Relaxed structures from a DFT study of Ag at the coincidence interface of Cu(111) with two sheets of graphene

They can include metastable forms and reference structures, such as a clean host or a free molecule. Learned potentials proposed many of the starting structures, and made any amorphous part.

A periodic cell (AgC52Cu83), relaxed in r2SCAN+rVV10 with the first 38 atoms held:
136
Lattice="7.5521 4.3602 0 -7.5521 4.3602 0 0 0 22.0995" pbc="T T T"
C -0.976 0.972 15.995
C 1.734 1.643 15.992
C 3.09 1.979 15.993
C -0.589 2.314 15.988
C 0.766 2.649 15.987
C -2.912 2.985 15.992
C -1.557 3.321 15.987
C 3.477 3.32 15.992
C -5.236 3.655 15.992
C 4.833 3.656 15.995
C -3.881 3.991 15.993
C 1.154 3.991 15.98
C 2.509 4.326 15.987
C -6.204 4.662 15.993
C -1.17 4.662 15.98
C 0.186 4.997 15.978
C 5.22 4.997 15.995
C -3.493 5.333 15.992
C -2.138 5.668 15.987
C 2.897 5.668 15.988
C 4.252 6.003 15.995
C 0.573 6.339 15.98
C 1.929 6.674 15.987
C -1.75 7.01 15.988
C -0.395 7.345 15.987
C -0.008 8.686 15.992
Cu -1.072 1.363 19.25
Cu 5.219 3.543 19.25
Cu 3.962 5.725 19.25
Cu 1.446 1.365 19.251
Cu -4.851 3.544 19.251
Cu -2.331 3.541 19.253
Cu 0.188 3.544 19.256
Cu 2.705 3.545 19.253
Cu -3.59 5.722 19.251
Cu -1.074 5.722 19.256
Cu 1.443 5.726 19.256
Cu 0.183 7.905 19.253
Cu -2.331 2.095 1.23
Cu 0.189 2.093 1.228
Cu 2.709 2.093 1.228
Cu -6.103 4.274 1.225
Cu -3.585 4.274 1.228
Cu -1.068 4.273 1.236
Cu 1.449 4.269 1.232
Cu 3.967 4.273 1.234
Cu 6.483 4.275 1.227
Cu -2.323 6.455 1.231
Cu 0.191 6.453 1.229
Cu 2.707 6.452 1.228
Cu -1.078 1.371 3.274
Cu 1.448 1.367 3.275
Cu -4.845 3.546 3.275
Cu -2.332 3.549 3.288
Cu 0.189 3.541 3.289
Cu 2.708 3.541 3.288
Cu 5.228 3.549 3.287
Cu -3.577 5.731 3.274
Cu -1.064 5.728 3.288
Cu 1.448 5.716 3.275
Cu 3.961 5.728 3.287
Cu 0.189 7.906 3.274
Cu 0.163 0.655 5.302
Cu -3.594 2.824 5.347
Cu -1.078 2.824 5.34
Cu 1.449 2.812 5.348
Cu 3.975 2.823 5.339
Cu -4.818 5.015 5.302
Cu -2.319 5.004 5.34
Cu 0.19 4.989 5.341
Cu 2.706 4.99 5.339
Cu 5.216 5.005 5.338
Cu 1.447 7.149 5.303
Cu -1.062 7.183 5.347
Cu -2.32 2.095 7.394
Cu 0.172 2.144 7.404
Cu 2.737 2.143 7.404
Ag -6.098 4.277 7.423
Cu -3.529 4.273 7.404
Cu -1.063 4.276 7.398
Cu 1.454 4.279 7.397
Cu 3.971 4.276 7.395
Cu 6.436 4.274 7.401
Cu 0.166 6.412 7.405
Cu 2.74 6.412 7.403
Cu -2.324 6.454 7.396
Cu -1.056 1.366 9.432
Cu -2.313 3.541 9.444
Cu 5.219 3.541 9.44
Cu 0.195 3.564 9.447
Cu 2.713 3.562 9.444
Cu -3.589 5.723 9.437
Cu -1.076 5.723 9.446
Cu 1.453 5.737 9.438
Cu 3.983 5.721 9.44
Cu 1.454 1.414 9.524
Cu -4.805 3.526 9.523
Cu 0.158 7.889 9.522
C 0.287 1.273 12.703
C 1.643 1.608 12.696
C -2.036 1.944 12.713
C -0.681 2.279 12.707
C -4.359 2.615 12.706
C -3.004 2.95 12.71
C 2.03 2.95 12.699
C 3.385 3.286 12.705
C -5.328 3.621 12.699
C -0.293 3.621 12.699
C 1.062 3.956 12.699
C 6.096 3.956 12.711
C -2.617 4.292 12.703
C -1.261 4.627 12.7
C 3.773 4.627 12.712
C -4.94 4.962 12.698
C 5.128 4.962 12.716
C -3.585 5.298 12.7
C 1.45 5.298 12.7
C 2.805 5.634 12.708
C -0.875 5.968 12.7
C 0.481 6.304 12.7
C -3.198 6.639 12.704
C -1.843 6.975 12.706
C 0.868 7.645 12.699
C -0.1 8.651 12.705
Cu 0.185 0.638 21.281
Cu -3.592 2.817 21.282
Cu -1.074 2.817 21.285
Cu 1.445 2.816 21.284
Cu 3.963 2.817 21.284
Cu -4.849 4.997 21.281
Cu -2.332 4.997 21.286
Cu 0.185 4.996 21.288
Cu 2.703 4.996 21.285
Cu 5.219 4.997 21.282
Cu -1.073 7.178 21.283
Cu 1.444 7.178 21.283

A periodic cell (AgC52Cu83), relaxed in r2SCAN+rVV10 with the first 38 atoms held:
136
Lattice="7.5521 4.3602 0 -7.5521 4.3602 0 0 0 22.0995" pbc="T T T"
C -0.976 0.972 15.995
C 1.734 1.643 15.992
C 3.09 1.979 15.993
C -0.589 2.314 15.988
C 0.766 2.649 15.987
C -2.912 2.985 15.992
C -1.557 3.321 15.987
C 3.477 3.32 15.992
C -5.236 3.655 15.992
C 4.833 3.656 15.995
C -3.881 3.991 15.993
C 1.154 3.991 15.98
C 2.509 4.326 15.987
C -6.204 4.662 15.993
C -1.17 4.662 15.98
C 0.186 4.997 15.978
C 5.22 4.997 15.995
C -3.493 5.333 15.992
C -2.138 5.668 15.987
C 2.897 5.668 15.988
C 4.252 6.003 15.995
C 0.573 6.339 15.98
C 1.929 6.674 15.987
C -1.75 7.01 15.988
C -0.395 7.345 15.987
C -0.008 8.686 15.992
Cu -1.072 1.363 19.25
Cu 5.219 3.543 19.25
Cu 3.962 5.725 19.25
Cu 1.446 1.365 19.251
Cu -4.851 3.544 19.251
Cu -2.331 3.541 19.253
Cu 0.188 3.544 19.256
Cu 2.705 3.545 19.253
Cu -3.59 5.722 19.251
Cu -1.074 5.722 19.256
Cu 1.443 5.726 19.256
Cu 0.183 7.905 19.253
Cu -2.327 2.093 1.227
Cu 0.19 2.092 1.235
Cu 2.708 2.087 1.231
Cu -6.105 4.273 1.228
Cu -3.586 4.272 1.228
Cu -1.065 4.274 1.232
Cu 1.45 4.271 1.229
Cu 3.965 4.271 1.227
Cu 6.479 4.274 1.23
Cu -2.328 6.452 1.235
Cu 0.189 6.453 1.229
Cu 2.707 6.452 1.225
Cu -1.074 1.367 3.287
Cu 1.447 1.359 3.288
Cu -4.847 3.545 3.275
Cu -2.32 3.549 3.274
Cu 0.193 3.546 3.288
Cu 2.706 3.534 3.275
Cu 5.219 3.546 3.288
Cu -3.587 5.719 3.288
Cu -1.066 5.727 3.288
Cu 1.447 5.724 3.275
Cu 3.965 5.724 3.274
Cu 0.18 7.91 3.275
Cu 0.18 0.641 5.34
Cu -3.561 2.832 5.301
Cu -1.062 2.822 5.34
Cu 1.448 2.807 5.34
Cu 3.964 2.807 5.34
Cu -4.846 4.989 5.348
Cu -2.32 5.001 5.34
Cu 0.195 5.001 5.349
Cu 2.705 4.966 5.302
Cu 5.216 5.001 5.346
Cu -1.079 7.182 5.34
Cu 1.419 7.192 5.302
Cu -2.272 2.09 7.401
Cu 0.194 2.093 7.397
Cu 2.711 2.095 7.397
Cu 1.424 4.229 7.405
Cu 3.998 4.228 7.402
Cu -6.124 4.321 7.405
Cu -3.559 4.32 7.404
Cu -1.068 4.271 7.398
Cu 6.489 4.271 7.395
Cu -2.324 6.452 7.397
Cu 0.14 6.45 7.405
Ag 2.71 6.454 7.423
Cu -1.054 1.359 9.441
Cu 1.453 1.381 9.447
Cu -2.336 3.54 9.435
Cu 0.179 3.539 9.446
Cu 5.243 3.538 9.442
Cu 2.712 3.553 9.437
Cu -3.583 5.739 9.447
Cu -1.078 5.717 9.446
Cu 0.202 7.902 9.436
Cu -4.844 3.588 9.524
Cu 1.414 5.702 9.523
Cu 4.006 5.701 9.517
C 0.354 1.34 12.705
C 1.709 1.676 12.699
C -1.969 2.012 12.716
C -0.614 2.347 12.708
C -4.293 2.683 12.707
C -2.937 3.018 12.711
C 2.097 3.018 12.7
C 3.452 3.354 12.706
C -5.262 3.689 12.7
C -0.227 3.688 12.7
C 1.128 4.024 12.699
C 6.163 4.024 12.712
C -2.551 4.359 12.704
C 7.519 4.359 12.707
C -1.195 4.695 12.7
C 3.84 4.695 12.713
C -4.874 5.03 12.7
C 5.195 5.03 12.718
C -3.519 5.366 12.701
C 1.516 5.366 12.698
C 2.872 5.701 12.708
C -0.808 6.036 12.699
C 0.547 6.372 12.699
C -3.132 6.707 12.704
C -1.777 7.043 12.706
C 0.934 7.713 12.701
Cu 0.184 0.638 21.284
Cu -3.591 2.816 21.281
Cu -1.073 2.816 21.285
Cu 1.445 2.815 21.286
Cu 3.962 2.814 21.284
Cu -4.85 4.996 21.282
Cu -2.332 4.996 21.286
Cu 0.186 4.997 21.286
Cu 2.703 4.996 21.282
Cu 5.219 4.997 21.281
Cu -1.075 7.177 21.285
Cu 1.443 7.178 21.283

A slab (AgC52Cu83), relaxed in r2SCAN+rVV10 with the first 38 atoms held:
136
Lattice="7.5521 4.3602 0 -7.5521 4.3602 0 0 0 31.86" pbc="T T F"
C -0.976 0.972 9.832
C 1.734 1.643 9.83
C 3.09 1.979 9.83
C -0.589 2.314 9.825
C 0.766 2.649 9.824
C -2.912 2.985 9.829
C -1.557 3.321 9.824
C 3.477 3.32 9.829
C -5.236 3.655 9.83
C 4.833 3.656 9.832
C -3.881 3.991 9.83
C 1.154 3.991 9.818
C 2.509 4.326 9.824
C -6.204 4.662 9.83
C -1.17 4.662 9.818
C 0.186 4.997 9.815
C 5.22 4.997 9.832
C -3.493 5.333 9.83
C -2.138 5.668 9.824
C 2.897 5.668 9.825
C 4.252 6.003 9.832
C 0.573 6.339 9.818
C 1.929 6.674 9.824
C -1.75 7.01 9.825
C -0.395 7.345 9.824
C -0.008 8.686 9.829
Cu -1.072 1.363 13.087
Cu 1.446 1.365 13.088
Cu -4.851 3.544 13.088
Cu -2.331 3.541 13.09
Cu 0.188 3.544 13.093
Cu 2.705 3.545 13.09
Cu 5.219 3.543 13.087
Cu -3.59 5.722 13.088
Cu -1.074 5.722 13.093
Cu 1.443 5.726 13.093
Cu 3.962 5.725 13.087
Cu 0.183 7.905 13.09
C 0.016 0.054 6.447
C 0.403 1.395 6.447
C 1.759 1.731 6.447
C -1.92 2.066 6.447
C -0.565 2.402 6.446
C -4.244 2.737 6.447
C -2.888 3.072 6.447
C 2.146 3.072 6.446
C 3.502 3.408 6.447
C -5.212 3.743 6.447
C -0.177 3.743 6.445
C 1.178 4.079 6.445
C 6.213 4.079 6.447
C -2.501 4.414 6.446
C -1.146 4.749 6.445
C 3.889 4.749 6.447
C -4.825 5.085 6.447
C 5.245 5.085 6.448
C -3.469 5.42 6.447
C 1.565 5.42 6.445
C 2.921 5.756 6.446
C -0.758 6.091 6.445
C 0.597 6.426 6.445
C -3.082 6.762 6.447
C -1.727 7.097 6.447
C 0.984 7.768 6.446
Cu 0.185 0.638 15.126
Cu -3.592 2.816 15.125
Cu -1.074 2.816 15.127
Cu 1.445 2.817 15.128
Cu 3.962 2.816 15.125
Cu -4.85 4.997 15.125
Cu -2.333 4.996 15.127
Cu 0.185 4.997 15.13
Cu 2.702 4.997 15.126
Cu 5.219 4.997 15.124
Cu -1.074 7.178 15.126
Cu 1.443 7.178 15.127
Cu -2.329 2.092 17.176
Cu 0.19 2.094 17.178
Cu 2.708 2.092 17.177
Cu -6.104 4.275 17.176
Cu -3.586 4.272 17.176
Cu -1.068 4.272 17.179
Cu 1.448 4.273 17.179
Cu 3.965 4.272 17.176
Cu 6.483 4.274 17.176
Cu -2.327 6.452 17.176
Cu 0.189 6.454 17.178
Cu 2.706 6.453 17.176
Cu -1.07 1.368 19.234
Cu 1.448 1.368 19.235
Cu -4.846 3.546 19.23
Cu -2.327 3.544 19.234
Cu 0.189 3.546 19.24
Cu 2.705 3.544 19.234
Cu 5.224 3.546 19.23
Cu -3.585 5.725 19.232
Cu -1.068 5.725 19.235
Cu 1.446 5.725 19.235
Cu 3.963 5.724 19.232
Cu 0.189 7.909 19.232
Cu 0.189 0.644 21.291
Cu -3.586 2.818 21.285
Cu -1.067 2.82 21.301
Cu 1.447 2.821 21.302
Cu 3.966 2.818 21.285
Cu -4.845 5 21.286
Cu -2.324 4.997 21.291
Cu 0.19 4.997 21.302
Cu 2.703 4.997 21.291
Cu 5.223 5 21.285
Cu -1.068 7.18 21.285
Cu 1.447 7.18 21.285
Cu -2.321 2.096 23.341
Cu 2.709 2.096 23.341
Cu -6.1 4.273 23.331
Cu -3.584 4.277 23.331
Cu 3.972 4.277 23.331
Cu 6.488 4.273 23.331
Cu -2.326 6.456 23.331
Cu 0.194 6.453 23.341
Cu 2.714 6.456 23.331
Cu 0.194 2.095 23.363
Cu -1.065 4.275 23.363
Cu 1.453 4.276 23.363
Cu -1.096 1.32 25.382
Cu 1.481 1.319 25.383
Cu -4.842 3.548 25.375
Cu -2.381 3.546 25.382
Cu 2.767 3.546 25.382
Cu 5.227 3.548 25.375
Cu -3.581 5.726 25.377
Cu 3.966 5.726 25.375
Cu -1.093 5.778 25.383
Cu 1.478 5.778 25.382
Cu 0.193 7.911 25.377
Ag 0.193 3.548 25.686

A slab (AgC52Cu84), relaxed in r2SCAN+rVV10 with the first 38 atoms held:
137
Lattice="7.5521 4.3602 0 -7.5521 4.3602 0 0 0 31.86" pbc="T T F"
C -0.976 0.972 9.832
C 1.734 1.643 9.83
C 3.09 1.979 9.83
C -0.589 2.314 9.825
C 0.766 2.649 9.824
C -2.912 2.985 9.829
C -1.557 3.321 9.824
C 3.477 3.32 9.829
C -5.236 3.655 9.83
C 4.833 3.656 9.832
C -3.881 3.991 9.83
C 1.154 3.991 9.818
C 2.509 4.326 9.824
C -6.204 4.662 9.83
C -1.17 4.662 9.818
C 0.186 4.997 9.815
C 5.22 4.997 9.832
C -3.493 5.333 9.83
C -2.138 5.668 9.824
C 2.897 5.668 9.825
C 4.252 6.003 9.832
C 0.573 6.339 9.818
C 1.929 6.674 9.824
C -1.75 7.01 9.825
C -0.395 7.345 9.824
C -0.008 8.686 9.829
Cu -1.072 1.363 13.087
Cu 1.446 1.365 13.088
Cu -4.851 3.544 13.088
Cu -2.331 3.541 13.09
Cu 0.188 3.544 13.093
Cu 2.705 3.545 13.09
Cu 5.219 3.543 13.087
Cu -3.59 5.722 13.088
Cu -1.074 5.722 13.093
Cu 1.443 5.726 13.093
Cu 3.962 5.725 13.087
Cu 0.183 7.905 13.09
C -0.072 0.055 6.466
C 0.315 1.396 6.466
C 1.671 1.732 6.466
C -2.009 2.067 6.467
C -0.653 2.402 6.466
C -4.332 2.738 6.466
C -2.977 3.073 6.466
C 2.058 3.073 6.465
C 3.414 3.409 6.466
C -5.3 3.744 6.466
C -0.266 3.744 6.465
C 1.09 4.079 6.465
C 6.125 4.079 6.467
C -2.589 4.415 6.466
C -1.234 4.75 6.465
C 3.801 4.75 6.466
C -4.913 5.086 6.467
C 5.156 5.086 6.467
C -3.558 5.421 6.466
C 1.477 5.421 6.465
C 2.833 5.756 6.466
C -0.847 6.092 6.465
C 0.509 6.427 6.465
C -3.17 6.763 6.466
C -1.815 7.098 6.466
C 0.896 7.769 6.466
Cu 0.186 0.637 15.126
Cu -3.592 2.817 15.125
Cu -1.074 2.815 15.127
Cu 1.445 2.817 15.126
Cu 3.962 2.817 15.126
Cu -4.849 4.997 15.126
Cu -2.333 4.996 15.127
Cu 0.184 4.997 15.129
Cu 2.702 4.997 15.127
Cu 5.219 4.996 15.124
Cu -1.074 7.177 15.128
Cu 1.443 7.179 15.127
Cu -2.329 2.092 17.176
Cu 0.191 2.093 17.177
Cu 2.708 2.095 17.177
Cu -6.102 4.275 17.178
Cu -3.585 4.272 17.177
Cu -1.069 4.27 17.179
Cu 1.447 4.272 17.178
Cu 3.964 4.274 17.177
Cu 6.483 4.275 17.175
Cu -2.328 6.453 17.175
Cu 0.19 6.453 17.176
Cu 2.707 6.455 17.177
Cu -1.069 1.367 19.233
Cu 1.452 1.368 19.237
Cu -4.842 3.548 19.237
Cu -2.328 3.542 19.238
Cu 0.19 3.542 19.238
Cu 2.704 3.548 19.238
Cu 5.222 3.547 19.227
Cu -3.587 5.726 19.233
Cu -1.069 5.724 19.227
Cu 1.449 5.726 19.234
Cu 3.962 5.729 19.238
Cu 0.191 7.908 19.227
Cu 0.193 0.64 21.285
Cu -3.587 2.82 21.307
Cu -1.069 2.816 21.301
Cu 1.448 2.82 21.308
Cu 3.964 2.821 21.285
Cu -4.842 5.002 21.301
Cu -2.327 4.997 21.285
Cu 0.189 4.997 21.285
Cu 2.704 5.002 21.301
Cu 5.222 5 21.285
Cu -1.069 7.18 21.272
Cu 1.45 7.182 21.285
Cu -6.099 4.276 23.343
Cu -1.065 4.275 23.344
Cu 3.97 4.276 23.344
Cu 6.487 4.273 23.323
Cu -2.321 6.457 23.323
Cu 0.192 6.457 23.323
Cu -2.322 2.086 23.356
Cu 0.192 2.087 23.356
Cu 2.72 2.099 23.355
Cu -3.575 4.282 23.355
Cu 1.445 4.281 23.356
Cu 2.702 6.459 23.356
Cu -1.066 1.355 25.407
Cu 1.462 1.373 25.387
Cu -2.324 3.537 25.389
Cu 0.192 3.537 25.39
Cu -4.833 3.555 25.387
Cu 2.701 3.554 25.389
Cu 5.203 3.562 25.363
Cu -3.572 5.735 25.405
Cu -1.066 5.7 25.363
Cu 1.44 5.735 25.407
Cu 3.958 5.733 25.39
Cu 0.218 7.923 25.363
Ag -1.065 7.182 27.426

A slab (AgC52Cu84), relaxed in r2SCAN+rVV10 with the first 38 atoms held:
137
Lattice="7.5521 4.3602 0 -7.5521 4.3602 0 0 0 31.86" pbc="T T F"
C -0.976 0.972 9.832
C 1.734 1.643 9.83
C 3.09 1.979 9.83
C -0.589 2.314 9.825
C 0.766 2.649 9.824
C -2.912 2.985 9.829
C -1.557 3.321 9.824
C 3.477 3.32 9.829
C -5.236 3.655 9.83
C 4.833 3.656 9.832
C -3.881 3.991 9.83
C 1.154 3.991 9.818
C 2.509 4.326 9.824
C -6.204 4.662 9.83
C -1.17 4.662 9.818
C 0.186 4.997 9.815
C 5.22 4.997 9.832
C -3.493 5.333 9.83
C -2.138 5.668 9.824
C 2.897 5.668 9.825
C 4.252 6.003 9.832
C 0.573 6.339 9.818
C 1.929 6.674 9.824
C -1.75 7.01 9.825
C -0.395 7.345 9.824
C -0.008 8.686 9.829
Cu -1.072 1.363 13.087
Cu 1.446 1.365 13.088
Cu -4.851 3.544 13.088
Cu -2.331 3.541 13.09
Cu 0.188 3.544 13.093
Cu 2.705 3.545 13.09
Cu 5.219 3.543 13.087
Cu -3.59 5.722 13.088
Cu -1.074 5.722 13.093
Cu 1.443 5.726 13.093
Cu 3.962 5.725 13.087
Cu 0.183 7.905 13.09
C 0.276 1.259 6.467
C 1.632 1.594 6.467
C -2.048 1.93 6.468
C -0.692 2.265 6.467
C -4.371 2.6 6.467
C -3.016 2.936 6.468
C 2.019 2.936 6.467
C 3.374 3.271 6.467
C -5.34 3.607 6.467
C -0.305 3.607 6.466
C 1.051 3.942 6.466
C 6.085 3.942 6.467
C -2.629 4.277 6.467
C -1.273 4.613 6.466
C 3.762 4.613 6.468
C -4.952 4.948 6.468
C 5.117 4.948 6.468
C -3.597 5.284 6.467
C 1.438 5.284 6.466
C 2.793 5.619 6.467
C -0.886 5.954 6.466
C 0.47 6.29 6.466
C -3.209 6.625 6.467
C -1.854 6.961 6.467
C 0.857 7.631 6.467
C -0.111 8.638 6.467
Cu 0.186 0.637 15.125
Cu -3.592 2.816 15.125
Cu -1.074 2.816 15.126
Cu 1.445 2.817 15.127
Cu 3.962 2.816 15.127
Cu -4.849 4.997 15.125
Cu -2.333 4.996 15.128
Cu 0.184 4.997 15.129
Cu 2.703 4.997 15.126
Cu 5.22 4.996 15.124
Cu -1.074 7.177 15.128
Cu 1.443 7.178 15.127
Cu -2.328 2.091 17.176
Cu 0.19 2.093 17.177
Cu 2.707 2.093 17.177
Cu -6.102 4.274 17.177
Cu -3.587 4.271 17.177
Cu -1.068 4.271 17.178
Cu 1.448 4.274 17.177
Cu 3.965 4.274 17.176
Cu 6.484 4.274 17.176
Cu -2.327 6.453 17.176
Cu 0.191 6.453 17.178
Cu 2.707 6.452 17.177
Cu -1.068 1.366 19.237
Cu 1.448 1.367 19.237
Cu -4.845 3.545 19.237
Cu -2.328 3.542 19.231
Cu 0.19 3.545 19.238
Cu 2.704 3.548 19.231
Cu 5.225 3.547 19.23
Cu -3.587 5.725 19.23
Cu -1.068 5.725 19.23
Cu 1.449 5.727 19.238
Cu 3.965 5.726 19.238
Cu 0.193 7.908 19.231
Cu 0.192 0.638 21.297
Cu -3.584 2.818 21.297
Cu -1.07 2.818 21.297
Cu 1.449 2.821 21.297
Cu 3.963 2.821 21.279
Cu -4.845 4.999 21.293
Cu -2.327 4.996 21.279
Cu 0.191 4.999 21.294
Cu 2.706 4.998 21.297
Cu 5.225 5 21.293
Cu -1.065 7.181 21.278
Cu 1.448 7.181 21.297
Cu 0.194 2.095 23.344
Cu 2.716 2.097 23.344
Cu -3.578 4.277 23.344
Cu -1.067 4.277 23.345
Cu 3.971 4.271 23.345
Cu 6.488 4.271 23.344
Cu -2.323 6.455 23.312
Cu 0.191 6.457 23.344
Cu 2.712 6.455 23.344
Cu -2.323 2.097 23.356
Cu -6.1 4.274 23.354
Cu 1.455 4.274 23.356
Cu -1.064 1.375 25.386
Cu 1.445 1.365 25.385
Cu -4.847 3.542 25.385
Cu 0.199 3.542 25.387
Cu 2.717 3.543 25.408
Cu -2.324 3.555 25.408
Cu 5.228 3.571 25.369
Cu -3.603 5.716 25.369
Cu -1.045 5.716 25.369
Cu 1.459 5.725 25.386
Cu 3.968 5.735 25.387
Cu 0.187 7.904 25.406
Ag -2.325 6.454 27.439

A slab (AgC52Cu84), relaxed in r2SCAN+rVV10 with the first 38 atoms held:
137
Lattice="7.5521 4.3602 0 -7.5521 4.3602 0 0 0 31.86" pbc="T T F"
C -0.976 0.972 9.832
C 1.734 1.643 9.83
C 3.09 1.979 9.83
C -0.589 2.314 9.825
C 0.766 2.649 9.824
C -2.912 2.985 9.829
C -1.557 3.321 9.824
C 3.477 3.32 9.829
C -5.236 3.655 9.83
C 4.833 3.656 9.832
C -3.881 3.991 9.83
C 1.154 3.991 9.818
C 2.509 4.326 9.824
C -6.204 4.662 9.83
C -1.17 4.662 9.818
C 0.186 4.997 9.815
C 5.22 4.997 9.832
C -3.493 5.333 9.83
C -2.138 5.668 9.824
C 2.897 5.668 9.825
C 4.252 6.003 9.832
C 0.573 6.339 9.818
C 1.929 6.674 9.824
C -1.75 7.01 9.825
C -0.395 7.345 9.824
C -0.008 8.686 9.829
Cu -1.072 1.363 13.087
Cu 1.446 1.365 13.088
Cu -4.851 3.544 13.088
Cu -2.331 3.541 13.09
Cu 0.188 3.544 13.093
Cu 2.705 3.545 13.09
Cu 5.219 3.543 13.087
Cu -3.59 5.722 13.088
Cu -1.074 5.722 13.093
Cu 1.443 5.726 13.093
Cu 3.962 5.725 13.087
Cu 0.183 7.905 13.09
Ag 1.642 5.408 3.765
C 1.598 5.363 6.438
C 0.437 1.339 6.474
C 1.792 1.673 6.473
C -1.887 2.009 6.474
C -0.532 2.344 6.474
C -4.209 2.681 6.472
C -2.854 3.016 6.473
C 2.18 3.014 6.471
C 3.535 3.35 6.469
C -5.178 3.687 6.47
C -0.145 3.685 6.47
C 1.21 4.017 6.464
C 6.246 4.022 6.475
C -7.503 4.358 6.475
C -2.468 4.358 6.469
C -1.113 4.693 6.467
C 3.924 4.692 6.473
C -4.791 5.028 6.471
C 5.279 5.028 6.476
C -3.436 5.363 6.47
C 2.959 5.7 6.465
C -0.727 6.035 6.47
C 0.627 6.373 6.463
C -3.049 6.705 6.47
C -1.694 7.041 6.473
C 1.018 7.713 6.472
Cu 0.185 0.637 15.126
Cu -3.592 2.816 15.126
Cu -1.074 2.816 15.127
Cu 1.445 2.817 15.127
Cu 3.961 2.816 15.126
Cu -4.85 4.997 15.126
Cu -2.333 4.996 15.127
Cu 0.185 4.997 15.129
Cu 2.703 4.997 15.127
Cu 5.22 4.997 15.124
Cu -1.074 7.177 15.127
Cu 1.443 7.178 15.127
Cu -2.328 2.093 17.176
Cu 0.19 2.093 17.177
Cu 2.708 2.093 17.177
Cu -6.104 4.274 17.177
Cu -3.587 4.273 17.177
Cu -1.069 4.273 17.178
Cu 1.449 4.273 17.178
Cu 3.966 4.273 17.176
Cu 6.483 4.274 17.176
Cu -2.328 6.453 17.177
Cu 0.19 6.454 17.178
Cu 2.707 6.453 17.177
Cu -1.07 1.366 19.234
Cu 1.448 1.366 19.234
Cu -4.846 3.546 19.234
Cu -2.329 3.546 19.234
Cu 0.189 3.546 19.234
Cu 2.707 3.546 19.234
Cu 5.224 3.546 19.234
Cu -3.587 5.726 19.234
Cu -1.07 5.726 19.234
Cu 1.448 5.726 19.234
Cu 3.965 5.726 19.234
Cu 0.189 7.907 19.234
Cu 0.189 0.639 21.291
Cu -3.587 2.819 21.291
Cu -1.07 2.819 21.291
Cu 1.448 2.819 21.291
Cu 3.965 2.819 21.291
Cu -4.846 4.999 21.291
Cu -2.328 4.999 21.291
Cu 0.189 4.999 21.291
Cu 2.706 4.999 21.291
Cu 5.224 4.999 21.291
Cu -1.07 7.18 21.291
Cu 1.448 7.179 21.291
Cu -2.324 2.095 23.343
Cu 0.194 2.095 23.343
Cu 2.711 2.095 23.343
Cu -6.1 4.276 23.343
Cu -3.582 4.276 23.343
Cu -1.065 4.276 23.343
Cu 1.453 4.276 23.343
Cu 3.97 4.276 23.343
Cu 6.487 4.276 23.343
Cu -2.324 6.456 23.343
Cu 0.194 6.456 23.343
Cu 2.711 6.456 23.343
Cu -1.066 1.368 25.381
Cu 1.452 1.368 25.381
Cu -4.842 3.548 25.381
Cu -2.324 3.548 25.381
Cu 0.193 3.548 25.381
Cu 2.71 3.548 25.381
Cu 5.228 3.548 25.381
Cu -3.583 5.728 25.381
Cu -1.066 5.728 25.381
Cu 1.452 5.728 25.381
Cu 3.969 5.728 25.381
Cu 0.193 7.909 25.381
